Relaxed crystal structures

NiSb2 (Pa-3), relaxed in r2SCAN:
{"group": "Pa-3", "cell": {"a": 6.272}, "sites": [["Ni", "4a", 0, 0, 0], ["Sb", "8c", 0.3692, 0.3692, 0.3692]]}

NiSnTe (F-43m), relaxed in PBEsol:
{"group": "F-43m", "cell": {"a": 6.361}, "sites": [["Sn", "4a", 0, 0, 0], ["Te", "4b", 0.5, 0.5, 0.5], ["Ni", "4c", 0.25, 0.25, 0.25]]}

NiZrTe (F-43m), relaxed in PBEsol:
{"group": "F-43m", "cell": {"a": 6.116}, "sites": [["Zr", "4a", 0, 0, 0], ["Te", "4b", 0.5, 0.5, 0.5], ["Ni", "4c", 0.25, 0.25, 0.25]]}

NiGeSe (F-43m), relaxed in PBEsol:
{"group": "F-43m", "cell": {"a": 5.835}, "sites": [["Ge", "4a", 0, 0, 0], ["Se", "4b", 0.5, 0.5, 0.5], ["Ni", "4c", 0.25, 0.25, 0.25]]}

NiAs2 (Fm-3m), relaxed in PBEsol:
{"group": "Fm-3m", "cell": {"a": 5.779}, "sites": [["Ni", "4a", 0, 0, 0], ["As", "8c", 0.25, 0.25, 0.25]]}

NiSiTe (F-43m), relaxed in r2SCAN:
{"group": "F-43m", "cell": {"a": 6.048}, "sites": [["Si", "4a", 0, 0, 0], ["Te", "4b", 0.5, 0.5, 0.5], ["Ni", "4c", 0.25, 0.25, 0.25]]}

NiSiTe (F-43m), relaxed in PBEsol:
{"group": "F-43m", "cell": {"a": 5.997}, "sites": [["Si", "4a", 0, 0, 0], ["Te", "4b", 0.5, 0.5, 0.5], ["Ni", "4c", 0.25, 0.25, 0.25]]}

V2Ni (I4/mcm), relaxed in r2SCAN:
{"group": "I4/mcm", "cell": {"a": 5.742, "c": 4.614}, "sites": [["Ni", "4a", 0, 0, 0.25], ["V", "8h", 0.1524, 0.6524, 0]]}
